Relaxed structures: Fm-3m SrSe(100) on P4/nmm LaOF(001)

4 cells of SrSe(100) on 5 of LaOF(001), with [01-1] along [120]; the film is strained by +2.7% and +2.7% in the plane and −0.7% along its normal. The learned potential PET-MAD placed the film on the substrate, for up to three pairs of terminations. DFT then relaxed up to 6 Å on each side of the interface, with the rest of the substrate held and the rest of the film rigid, and the same atoms of each slab alone.

The interface (40 F, 40 La, 40 O, 24 Se and 24 Sr atoms), relaxed in r2SCAN+rVV10:
168
Lattice="4.0587 8.1174 0 -8.1174 4.0587 0 0 0 53.76" pbc="T T F"
F -8.092 4.056 6.732
F -4.033 4.056 6.732
F 0.025 4.056 6.732
F -4.033 8.115 6.732
F 0.025 8.115 6.732
La -0.001 2.022 8.088
La -4.06 6.081 8.088
La -0.001 6.081 8.088
La -4.06 10.14 8.088
La -0.001 10.14 8.088
O -2.03 2.029 9.243
O -6.089 6.087 9.243
O -2.03 6.087 9.243
O 2.029 6.087 9.243
O -2.03 10.146 9.243
O -0.001 0.001 9.483
O -4.059 4.059 9.483
O -0.001 4.06 9.483
O -4.059 8.118 9.483
O -0.001 8.118 9.483
La -6.094 4.058 10.622
La -2.035 4.058 10.622
La 2.024 4.058 10.622
La -2.035 8.117 10.622
La 2.024 8.117 10.622
F 0 0 12.283
F -2.029 2.029 12.283
F -4.059 4.059 12.283
F 0 4.059 12.283
F -6.088 6.088 12.283
F -2.029 6.088 12.283
F 2.029 6.088 12.283
F -4.059 8.117 12.283
F 0 8.117 12.283
F -2.029 10.147 12.283
La -4.059 2.029 13.927
La 0 2.029 13.927
La -4.059 6.088 13.927
La 0 6.088 13.927
La -4.059 10.147 13.927
O 0 0 15.182
O -2.029 2.029 15.182
O -4.059 4.059 15.182
O 0 4.059 15.182
O -6.088 6.088 15.182
O -2.029 6.088 15.182
O 2.029 6.088 15.182
O -4.059 8.117 15.182
O 0 8.117 15.182
O -2.029 10.147 15.182
La -6.088 4.059 16.436
La -2.029 4.059 16.436
La 2.029 4.059 16.436
La -2.029 8.117 16.436
La 2.029 8.117 16.436
F 0 0 18.08
F -2.029 2.029 18.08
F -4.059 4.059 18.08
F 0 4.059 18.08
F -6.088 6.088 18.08
F -2.029 6.088 18.08
F 2.029 6.088 18.08
F -4.059 8.117 18.08
F 0 8.117 18.08
F -2.029 10.147 18.08
La -4.059 2.029 19.724
La 0 2.029 19.724
La -4.059 6.088 19.724
La 0 6.088 19.724
La -4.059 10.147 19.724
O 0 0 20.979
O -2.029 2.029 20.979
O -4.059 4.059 20.979
O 0 4.059 20.979
O -6.088 6.088 20.979
O -2.029 6.088 20.979
O 2.029 6.088 20.979
O -4.059 8.117 20.979
O 0 8.117 20.979
O -2.029 10.147 20.979
La -6.088 4.059 22.233
La -2.029 4.059 22.233
La 2.029 4.059 22.233
La -2.029 8.117 22.233
La 2.029 8.117 22.233
F 0 0 23.877
F -2.029 2.029 23.877
F -4.059 4.059 23.877
F 0 4.059 23.877
F -6.088 6.088 23.877
F -2.029 6.088 23.877
F 2.029 6.088 23.877
F -4.059 8.117 23.877
F 0 8.117 23.877
F -2.029 10.147 23.877
La -0.001 2.006 25.49
La -4.079 6.135 25.543
La -0.004 6.107 25.469
La -0.005 10.144 25.519
La -4.015 10.11 25.607
O -0.021 4.077 26.657
O -6.147 6.101 26.729
O -2.05 6.123 26.697
O 0.027 8.091 26.743
O -2.019 1.995 26.817
O -4.085 4.081 26.818
O -1.959 10.137 26.755
O -8.078 4.043 26.855
O 2.028 6.088 26.852
O -4.056 8.126 26.906
La -1.986 4.128 27.931
La 1.915 4.021 28.042
La 2.024 8.097 27.988
La -6.044 4.08 28.061
La -1.941 8.105 28.135
F -5.142 6.209 29.246
F -2.953 10.243 29.249
F -1.209 5.954 29.278
F -0.124 3.532 29.355
F 0.182 8.771 29.375
Se -4.058 3.555 31.234
Se 1.999 5.552 31.209
Se -0.147 1.228 31.389
Sr -0.97 4.635 31.395
Sr -5.144 6.474 31.58
Se -2.223 7.623 31.627
Sr 0.814 8.623 31.637
Sr -3.154 10.529 31.584
Sr -0.101 1.442 34.54
Sr -4.121 3.513 34.543
Se -1.07 4.502 34.546
Sr 1.953 5.522 34.554
Se -5.193 6.528 34.625
Sr -2.135 7.546 34.626
Se 0.914 8.568 34.644
Se -3.118 10.602 34.643
Se -0.087 1.462 37.69
Se -4.146 3.491 37.69
Sr -1.102 4.506 37.69
Se 1.942 5.521 37.69
Sr -5.16 6.535 37.69
Se -2.116 7.55 37.69
Sr 0.928 8.565 37.69
Sr -3.131 10.594 37.69
Sr -0.087 1.462 40.795
Sr -4.146 3.491 40.795
Se -1.102 4.506 40.795
Sr 1.942 5.521 40.795
Se -5.16 6.535 40.795
Sr -2.116 7.55 40.795
Se 0.928 8.565 40.795
Se -3.131 10.594 40.795
Se -0.09 1.464 43.885
Se -4.148 3.493 43.885
Sr -1.096 4.511 43.91
Se 1.94 5.522 43.885
Sr -5.155 6.541 43.91
Se -2.119 7.552 43.885
Sr 0.933 8.57 43.91
Sr -3.125 10.599 43.91
Sr -0.089 1.463 46.919
Sr -4.148 3.493 46.919
Sr 1.94 5.522 46.919
Sr -2.118 7.551 46.919
Se -1.105 4.507 47.002
Se -5.164 6.536 47.002
Se 0.924 8.565 47.002
Se -3.135 10.595 47.002

The strained slab of Fm-3m SrSe(100) alone (24 Se and 24 Sr atoms), relaxed in r2SCAN+rVV10:
48
Lattice="4.0587 8.1174 0 -8.1174 4.0587 0 0 0 28.8" pbc="T T F"
Se -0.081 1.482 6.642
Se -4.14 3.511 6.642
Se 1.948 5.541 6.642
Se -2.111 7.57 6.642
Sr -1.094 4.525 6.724
Sr -5.153 6.555 6.724
Sr 0.935 8.584 6.724
Sr -3.124 10.613 6.724
Sr -0.079 1.482 9.732
Sr -4.137 3.511 9.732
Sr 1.951 5.541 9.732
Sr -2.108 7.57 9.732
Se -1.095 4.527 9.758
Se -5.154 6.556 9.758
Se 0.934 8.586 9.758
Se -3.125 10.615 9.758
Se -0.078 1.481 12.847
Se -4.137 3.51 12.847
Sr -1.093 4.525 12.847
Se 1.951 5.54 12.847
Sr -5.151 6.554 12.847
Se -2.107 7.569 12.847
Sr 0.937 8.584 12.847
Sr -3.122 10.613 12.847
Sr -0.078 1.481 15.952
Sr -4.137 3.51 15.952
Se -1.093 4.525 15.952
Sr 1.951 5.54 15.952
Se -5.151 6.554 15.952
Sr -2.107 7.569 15.952
Se 0.937 8.584 15.952
Se -3.122 10.613 15.952
Se -0.081 1.483 19.042
Se -4.139 3.512 19.042
Se 1.949 5.541 19.042
Se -2.11 7.571 19.042
Sr -1.087 4.53 19.067
Sr -5.146 6.559 19.067
Sr 0.942 8.589 19.067
Sr -3.116 10.618 19.067
Sr -0.08 1.482 22.075
Sr -4.139 3.511 22.075
Sr 1.949 5.541 22.075
Sr -2.109 7.57 22.075
Se -1.096 4.526 22.158
Se -5.155 6.555 22.158
Se 0.933 8.584 22.158
Se -3.126 10.614 22.158
